Relaxed structures: amorphous Sn58Ge28In14 oxide

A learned potential made each cell by melting and quenching, and DFT then relaxed it at 0 K.

A cell of the glass, with its volume free (Ge10In4O66Sn20), relaxed in r2SCAN+rVV10:
100
Lattice="10.8622 0 0 0 10.8622 0 0 0 10.8622" pbc="T T T"
O 7.97 6.448 -0.001
O 2.739 8.155 0.071
O 7.137 10.723 0.16
O 1.712 1.069 0.423
O 1.935 5.418 0.537
O 4.285 2.576 0.632
O 10.641 7.034 0.703
O 0.367 9.898 0.694
O 5.454 8.515 0.838
Ge 5.703 3.613 1.017
In 9.514 5.232 1.019
O 5.253 5.294 1.159
Sn 10.666 1 1.311
O 9.519 2.705 1.339
Sn 6.571 6.864 1.369
O 8.05 8.401 1.745
Sn 3.126 1.271 1.808
O 2.186 3.263 1.751
Ge 7.572 10.114 1.79
In 3.538 8.135 1.943
Sn 10.292 8.626 1.925
O 9.27 10.602 2.179
O 7.85 5.509 2.356
O 3.657 10.236 2.361
O 6.453 3.013 2.495
Ge 1.745 4.82 2.507
O 10.822 5.054 2.709
O 1.45 8.57 2.69
O 2.831 6.216 2.879
O 1.078 0.997 2.984
O 5.268 7.17 3.071
O 6.562 10.536 3.124
Ge 7.327 4.203 3.44
O 4.044 1.553 3.594
O 4.222 4.174 3.658
O 9.778 8.344 3.815
Ge 4.368 5.88 3.914
O 8.709 3.357 3.998
Sn 4.806 10.55 3.974
O 1.597 3.931 4.169
Sn 10.402 4.141 4.635
Sn 1.737 8.544 4.615
Ge 0.854 0.95 4.748
O 6.359 5.054 4.693
O 3.736 8.933 4.665
Sn 3.312 2.997 4.963
O 0.824 6.757 4.954
O 8.983 5.834 5.077
O 10.369 1.988 5.197
Ge 9.95 7.293 5.177
O 0.671 10.145 5.305
O 3.664 6.474 5.431
O 2.254 1.451 5.642
O 7.436 1.12 5.918
O 5.257 10.367 5.931
O 4.947 2.381 6.073
O 0.353 4.757 6.359
Sn 7.331 5.385 6.418
O 2.091 8.229 6.608
Ge 5.906 0.961 6.69
O 3.108 4.106 6.697
Sn 2.023 5.905 6.711
O 9.852 8.033 6.709
Sn 4.237 8.268 6.704
Sn 9.047 1.78 6.843
O 8.602 3.776 6.754
O 5.938 7.032 6.961
In 0.294 9.457 7.431
O 9.532 10.771 7.486
O 5.902 4.565 7.689
O 10.684 2.549 7.832
O 8.421 6.124 7.922
Sn 4.451 3.078 7.976
O 3.501 6.66 8.006
In 10.092 4.684 8.118
O 5.39 1.29 8.335
O 4.103 9.339 8.366
Ge 5.042 5.95 8.492
O 1.001 5.819 8.585
O 1.271 0.228 8.66
O 8.003 1.647 8.682
O 6.888 9.407 8.716
Ge 1.068 1.954 8.893
O 2.824 2.394 8.934
O 1.085 8.609 9.136
Sn 7.807 7.509 9.172
Sn 8.52 10.571 9.264
O 4.186 4.528 9.459
O 5.83 7.03 9.606
O 9.28 8.766 9.599
O 9.339 4.366 9.994
Sn 5.288 9.601 9.955
O 0.796 3.182 10.132
Sn 1.299 6.953 10.211
O 9.815 0.932 10.304
Sn 2.004 10.027 10.261
Sn 8.573 2.593 10.393
O 6.751 3.289 10.551
Sn 2.672 3.696 10.629
O 3.845 10.756 10.66

A cell of the glass, with its volume free (Ge9In6O67Sn20), relaxed in r2SCAN+rVV10:
102
Lattice="10.9515 0 0 0 10.9515 0 0 0 10.9515" pbc="T T T"
O 5.251 9.967 0.134
In 6.171 7.896 0.247
O 10.063 10.127 0.295
Sn 2.83 3.829 0.642
O 6.719 3.402 0.671
O 0.078 6.344 0.73
O 8.315 7.881 0.709
Ge 5.611 0.617 0.799
O 2.201 10.712 0.823
O 5.031 6.086 0.887
O 9.451 3.461 0.972
In 9.116 5.674 1.004
Ge 0.567 9.971 1.198
O 7.249 0.662 1.431
O 1.654 2.585 1.638
O 2.444 5.752 1.791
O 3.605 8.421 1.796
O 4.282 3.57 1.893
Sn 5.998 4.617 2.033
O 7.394 6.051 2.046
Ge 3.876 6.715 2.09
O 4.462 0.597 2.192
O 6.262 8.55 2.262
O 0.402 0.408 2.41
In 10.518 2.396 2.355
O 0.626 8.748 2.474
Sn 2.425 0.964 2.579
Sn 0.694 6.612 2.607
Ge 7.943 7.994 2.673
O 0.11 4.651 2.965
O 9.566 7.126 3.023
Ge 7.851 0.266 3.075
O 8.612 9.656 3.1
In 4.702 9.661 3.227
O 4.777 6.127 3.51
O 6.534 3.431 3.597
O 8.979 1.499 3.669
O 2.63 10.32 3.858
O 6.284 0.221 4.011
O 3.393 1.858 4.143
O 1.881 7.28 4.096
O 8.625 5.062 4.194
O 0.654 2.432 4.271
Sn 5.411 2.018 4.414
O 7.355 7.578 4.454
Sn 1.068 9.179 4.479
Ge 0.262 4.317 4.702
Sn 9.121 6.763 5.119
O 4.683 8.828 5.106
Sn 5.508 7.01 5.161
O 1.935 4.466 5.322
O 0.008 5.986 5.316
O 10.185 8.473 5.347
Sn 7.735 3.918 5.417
O 4.585 3.452 5.593
O 0.123 10.75 5.562
Sn 10.477 1.663 5.781
O 6.929 2.113 5.823
O 9.911 3.57 5.793
Sn 2.722 2.689 5.884
O 6.35 5.37 5.995
In 1.846 6.527 6.293
O 1.88 8.743 6.29
O 4.041 6.396 6.565
O 7.677 9.261 6.653
Sn 9.596 9.807 6.705
O 3.7 1.014 6.796
In 3.509 9.86 6.783
O 9.047 0.862 6.953
O 1.089 2.203 7.024
O 8.717 6.457 7.042
Sn 5.022 4.463 7.295
O 7.972 3.802 7.487
O 3.107 3.776 7.647
O 5.12 8.556 7.65
Sn 7.392 1.853 7.843
O 0.655 5.512 7.975
Ge 6.624 9.464 8.008
O 6.17 0.2 8.16
O 5.555 2.756 8.247
Sn 9.434 5.14 8.305
Ge 4.256 7.097 8.437
O 2.487 7.25 8.407
O 10.163 9.617 8.528
Sn 1.332 3.601 8.643
Sn 4.084 1.435 8.838
O 5.255 5.714 8.814
O 3.34 10.467 8.935
O 10.37 3.513 9.088
O 10.041 6.981 9.434
O 7.314 8.738 9.461
O 8.083 1.82 9.708
Sn 1.061 6.721 9.827
O 2.554 2.448 9.857
O 8.316 4.942 10.052
O 4.367 7.82 10.08
Sn 9.291 8.746 10.056
O 2.029 4.95 10.159
O 4.929 1.69 10.617
Ge 8.165 3.24 10.691
O 1.456 8.516 10.718
Sn 3.292 9.405 10.677

A cell of the glass, with its volume free (Ge10In4O66Sn20), relaxed in r2SCAN+rVV10:
100
Lattice="10.8286 0 0 0 10.8286 0 0 0 10.8286" pbc="T T T"
Sn 5.859 3.829 0.012
O 1.427 9.617 0.113
Sn 6.29 7.046 0.182
O 1.774 4.142 0.414
O 10.477 6.331 0.387
Sn 10.774 0.101 0.557
Ge 3.195 9.881 0.6
O 9.229 1.336 0.776
O 7.535 3.108 0.793
In 8.806 5.058 0.803
O 9.96 9.043 0.971
O 8.054 7.115 1.13
O 5.377 5.407 1.315
In 1.996 2.308 1.418
O 3.339 0.66 1.464
Sn 1.228 5.753 1.503
O 6.251 0.662 1.601
O 4.483 3.102 1.58
O 3.734 8.815 1.867
O 10.582 4.491 2.138
Ge 8.524 8.641 2.071
Sn 7.872 1.568 2.228
O 6.723 8.874 2.238
O 0.77 0.622 2.347
O 3.063 5.965 2.373
Ge 4.197 4.65 2.523
O 1.091 7.513 2.513
Sn 4.831 1.329 2.756
O 8.836 10.436 2.834
O 8.089 4.781 3.022
O 2.459 3.507 3.073
O 9.008 7.678 3.445
Sn 2.854 7.872 3.429
O 9.381 2.183 3.468
O 6.473 2.412 3.595
Ge 6.04 9.082 3.822
Sn 10.407 0.457 3.926
Sn 9.797 4.192 3.921
O 4.895 4.701 4.135
O 4.95 7.717 4.073
O 5.214 10.63 4.126
O 3.582 1.645 4.399
Sn 6.817 4.221 4.439
Ge 2.126 2.779 4.675
Ge 9.993 7.715 4.838
O 0.592 3.768 4.947
O 10.531 6.028 4.901
O 0.463 8.876 4.916
O 3.03 9.334 4.931
O 1.085 1.318 5.074
O 2.643 6.64 5.12
O 7.253 9.25 5.079
O 6.738 5.935 5.526
O 8.526 3.862 5.557
O 9.581 0.123 5.667
Sn 4.068 0.217 5.831
In 4.697 6.631 5.896
O 2.732 3.895 5.973
Sn 1.237 5.406 6.118
Ge 7.928 10.525 6.098
O 7.12 1.213 6.26
O 9.05 7.806 6.324
Sn 1.846 8.842 6.529
O 4.621 2.109 6.837
Ge 7.62 6.867 6.806
O 2.505 10.757 6.995
In 0.672 1.034 7.19
O 6.14 7.718 7.225
O 1.352 7.013 7.395
O 5.326 10.459 7.378
Sn 9.007 3.991 7.547
O 4.278 5.453 7.538
O 0.31 9.8 7.549
O 0.111 4.536 7.597
O 3.574 8.212 7.62
O 8.119 9.805 7.709
Sn 3.588 3.543 7.827
O 8.293 5.781 7.942
Sn 6.134 1.511 8.015
O 9.866 2.104 7.986
O 1.93 2.382 8.218
O 7.445 3.089 8.447
Ge 9.66 9.482 8.448
Sn 5.245 8.928 8.732
Sn 2.951 6.657 8.826
O 2.344 4.772 8.896
O 10.057 8.014 9.26
O 4.859 2.959 9.361
Sn 0.808 3.535 9.469
O 6.986 0.806 9.624
O 9.804 10.826 9.586
Sn 8.67 1.862 9.733
O 4.603 7.166 9.864
O 4.04 10.03 9.947
O 9.671 3.769 9.954
O 6.771 8.653 9.97
O 7.068 5.332 10.262
O 1.857 7.143 10.484
O 0.919 1.713 10.592
Ge 0.233 7.941 10.71

A cell of the glass, with its volume free (Ge9In6O67Sn20), relaxed in r2SCAN+rVV10:
102
Lattice="11.0067 0 0 0 11.0067 0 0 0 11.0067" pbc="T T T"
O 6.101 4.261 0.046
O 5.426 1.326 0.059
O 2.832 5.944 0.186
In 5.162 8.01 0.187
O 0.678 4.362 0.337
O 10.704 1.868 0.511
O 8.099 2.724 0.67
O 9.347 9.296 0.879
O 8.865 5.797 1.109
O 0.507 8.016 1.089
O 3.6 3.468 1.234
Ge 7.682 9.701 1.241
Sn 1.608 2.901 1.273
Sn 10.839 6.087 1.303
O 5.012 6.097 1.356
O 3.019 0.067 1.537
O 3.494 8.277 1.501
O 7.697 0.316 1.837
Sn 7.682 4.407 1.829
Sn 9.271 1.521 1.959
O 6.922 8.346 2.082
Sn 3.181 6.325 2.238
O 10.987 0.286 2.489
Ge 3.174 9.658 2.505
In 10.75 9.225 2.604
O 1.301 5.835 2.679
Ge 4.563 3.323 2.752
O 9.227 3.387 2.825
O 6.282 3.451 2.83
O 1.199 2.724 3.15
O 10.075 7.13 3.196
O 4.238 1.735 3.337
O 3.772 4.7 3.535
O 1.766 9.369 3.542
O 4.59 9.8 3.611
O 7.404 5.75 3.679
Sn 7.975 7.69 3.7
O 8.842 9.533 3.699
O 3.673 7.249 4.011
Sn 0.648 1.157 4.239
O 9.403 1.173 4.172
Sn 4.77 0.552 4.784
In 9.3 3.049 4.934
O 2.46 0.565 5.028
Sn 10.766 6.457 5.036
O 6.452 8.017 5.024
Ge 4.743 8.308 4.998
O 6.799 0.398 5.304
O 9.401 4.999 5.433
O 1.29 5.214 5.409
Sn 8.749 10.612 5.394
O 10.973 10.564 5.431
In 3.501 5.507 5.452
O 9.121 7.593 5.471
Sn 1.83 9.782 5.634
Sn 7.312 5.24 5.655
O 1.184 7.889 5.749
O 0.232 2.581 5.782
O 7.429 3.25 5.808
O 4.294 9.889 5.986
O 4.808 1.776 6.33
O 5.417 5.106 6.283
O 4.084 7.377 6.435
O 2.889 3.699 6.531
Ge 1.138 3.877 6.602
O 8.814 1.124 6.838
Sn 6.721 1.782 6.996
O 8.39 9.485 7.074
O 10.776 6.479 7.216
O 7.582 6.267 7.381
Sn 9.123 7.593 7.512
Ge 1.187 7.708 7.599
O 2.304 9.319 7.552
In 5.504 6.603 7.806
In 3.829 2.696 8.048
Sn 4.264 9.944 8.071
O 6.188 0.201 8.246
O 5.815 8.637 8.232
O 0.747 4.018 8.288
O 10.899 8.723 8.323
O 2.306 6.625 8.366
Ge 9.35 1.238 8.532
O 5.834 2.976 8.45
O 3.453 0.724 8.69
O 0.072 1.327 8.709
O 8.229 2.531 8.846
Sn 7.4 9.732 8.904
O 8.617 8.121 9.414
O 3.435 4.172 9.551
O 8.875 10.941 9.608
Sn 1.561 5.275 9.669
O 5.118 6.45 9.789
O 4.013 9.55 10.07
Sn 6.719 2.55 10.232
O 10.962 6.513 10.191
Ge 0.523 0.834 10.342
Sn 10.529 8.566 10.344
O 0.771 10.17 10.564
Sn 3.749 0.426 10.727
O 2.086 1.688 10.694
Ge 4.477 5.083 10.826
O 6.628 9.523 10.822

A cell of the glass, with its volume free (Ge10In4O66Sn20), relaxed in r2SCAN+rVV10:
100
Lattice="10.8904 0 0 0 10.8904 0 0 0 10.8904" pbc="T T T"
In 6.695 4.272 0.102
O 4.234 10.225 0.071
O 8.77 4.119 0.157
O 3.637 7.363 0.491
Sn 2.413 0.016 0.675
O 0.75 7.297 0.868
O 0.217 4.146 1.009
Sn 9.994 5.881 1.06
O 8.208 6.813 1.173
O 3.139 4.848 1.268
O 6.674 9.278 1.343
O 0.534 10.615 1.396
Sn 9.312 2.563 1.506
O 2.897 1.696 1.681
Sn 4.65 8.981 1.681
Sn 1.693 3.328 1.979
O 7.231 2.24 2.103
O 6.15 4.712 2.065
O 2.683 9.338 2.066
O 9.017 0.455 2.308
Ge 7.24 7.689 2.349
O 0.093 2.154 2.579
O 5.448 7.35 2.551
O 5.065 0.036 2.679
Sn 7.089 0.035 2.694
Sn 1.155 7.906 2.731
O 8.802 4.136 2.772
In 4.25 5.065 3.025
O 10.647 6.269 2.99
Sn 10.798 0.208 3.224
Ge 7.002 3.653 3.264
O 2.707 6.932 3.536
In 3.91 1.694 3.614
O 2.777 3.571 3.598
O 7.613 9.056 3.598
O 7.737 6.606 3.805
O 0.097 9.149 3.769
O 5.378 3.411 4.119
O 1.683 0.555 4.238
Sn 9.396 5.355 4.388
O 7.179 0.806 4.54
O 4.451 9.015 4.679
O 7.583 4.332 4.899
O 4.687 5.972 4.86
Ge 3.696 7.435 4.908
O 9.997 0.482 5.135
O 10.471 3.886 5.159
Sn 7.831 7.973 5.314
O 4.368 1.088 5.48
O 9.6 7.061 5.581
Ge 8.293 0.342 5.769
Ge 4.373 10.339 5.898
Sn 0.92 0.121 6.002
Sn 5.91 4.792 5.974
O 2.796 7.503 6.36
O 8.19 9.583 6.37
O 1.835 5.099 6.528
O 6.743 6.7 6.535
O 2.746 10.288 6.747
O 0.504 9.277 6.917
O 8.224 1.515 6.999
O 6.271 3.206 7.015
Sn 0.233 3.871 7.004
O 0.975 1.759 7.137
O 5.441 9.81 7.144
Ge 2.147 8.675 7.482
O 9.875 5.358 7.571
In 10.181 7.43 7.573
O 3.556 3.247 7.66
O 4.732 5.547 7.663
Ge 2.905 4.953 7.896
O 8.342 7.853 8.432
O 1.151 7.469 8.455
Sn 5.292 2.785 8.621
O 9.696 3.108 8.579
Sn 6.417 6.702 8.582
Sn 2.248 2.039 8.676
O 1.417 3.876 8.748
O 9.505 10.563 8.749
O 3.383 8.709 8.804
O 4.142 1.076 8.856
Sn 8.449 1.486 8.933
O 7.494 5.061 8.956
Sn 4.992 10.06 9.078
Ge 9.245 4.743 9.188
O 6.99 10.796 9.301
Ge 8.007 9.3 9.433
O 2.862 5.88 9.475
O 6.224 8.477 9.505
O 6.888 2.466 9.773
O 10.112 6.064 9.978
O 4.614 3.814 10.24
Sn 2.037 7.719 10.236
O 1.377 9.624 10.16
O 1.429 1.258 10.257
O 5.7 6.105 10.475
Sn 10.448 10.514 10.551
O 9.43 1.393 10.75
Ge 4.035 5.556 10.778
O 9.024 9.166 10.877

A cell of the glass, with its volume free (Ge10In4O66Sn20), relaxed in r2SCAN+rVV10:
100
Lattice="10.8236 0 0 0 10.8236 0 0 0 10.8236" pbc="T T T"
O 4.304 9.46 0.05
O 2.507 7.292 0.211
O 7.831 10.452 0.202
Ge 0.95 0.158 0.46
Sn 0.606 8.004 0.532
O 8.202 2.377 0.648
Sn 4.731 4.711 0.551
O 9.664 4.692 0.835
O 7.169 8.079 0.828
O 2.389 0.853 1.094
O 3.759 3.165 1.184
O 6.586 5.091 1.218
O 4.691 6.611 1.218
Ge 3.793 8.176 1.217
O 5.503 1.049 1.439
Sn 6.376 10.078 1.526
O 1.011 3.473 1.565
O 0.223 9.816 1.66
Sn 8.062 3.907 1.902
O 10.654 6.872 1.853
Sn 6.439 6.835 2.346
O 5.182 8.677 2.376
Sn 0.319 5.097 2.495
O 2.595 8.71 2.475
In 2.331 2.276 2.646
O 2.349 5.634 2.686
O 9.638 3.484 3.1
O 9.048 0.593 3.298
O 7.954 5.564 3.259
O 3.542 0.574 3.415
O 6.825 3.026 3.387
Sn 5.438 1.523 3.465
O 6.526 10.662 3.486
O 4.048 3.049 3.746
O 7.411 7.929 3.711
Sn 10.511 10.121 3.657
O 0.636 1.439 3.777
O 5.081 5.89 3.815
Ge 2.975 9.811 3.824
Ge 9.789 2.021 4.024
O 10.211 8.263 4.034
Ge 3.315 5.813 4.11
O 10.697 5.525 4.464
Sn 9.025 6.881 4.682
In 6.585 4.578 4.778
O 1.449 9.915 4.776
In 6.356 9.161 4.97
O 4.197 9.308 4.968
O 2.566 4.452 5.087
O 2.712 7.015 5.3
O 5.161 1.69 5.549
Ge 3.813 3.017 5.538
O 9.017 2.442 5.557
O 9.983 10.533 5.769
O 7.876 5.688 5.95
O 2.524 1.991 6.107
O 4.995 4.298 6.159
Sn 1.061 5.346 6.176
O 8.226 8.254 6.184
O 5.641 7.633 6.38
O 6.881 10.637 6.392
Sn 3.745 8.212 6.606
O 10.723 6.857 6.685
Ge 0.673 10.173 6.669
O 0.46 3.59 7.002
Sn 8.542 9.954 7.243
O 2.072 9.331 7.302
Sn 5.533 0.952 7.41
Sn 9.748 2.316 7.366
Sn 7.238 6.952 7.488
O 0.549 0.946 7.565
O 2.42 5.519 7.63
O 4.489 10.023 7.651
O 6.775 2.693 7.777
O 10.358 9.172 7.869
Sn 2.02 2.359 8.021
O 4.083 2.612 8.018
Sn 5.333 4.141 8.236
O 8.656 0.822 8.299
Ge 10.302 7.39 8.34
O 6.097 5.863 8.63
O 8.839 6.507 8.6
O 3.522 7.747 8.611
O 7.47 8.83 8.701
O 9.217 3.188 9.101
Ge 2.557 6.335 9.201
Sn 3.181 9.724 9.172
O 2.801 0.856 9.295
O 5.869 0.786 9.433
O 0.786 6.812 9.44
O 1.389 3.357 9.597
Sn 7.483 2.034 9.668
O 3.733 5.098 9.701
O 5.727 3.377 10.134
O 9.774 8.345 10.234
O 1.399 9.589 10.231
Ge 8.114 8.831 10.361
O 10.544 1.175 10.679
In 4.211 1.608 10.687
Sn 10.575 3.169 10.706
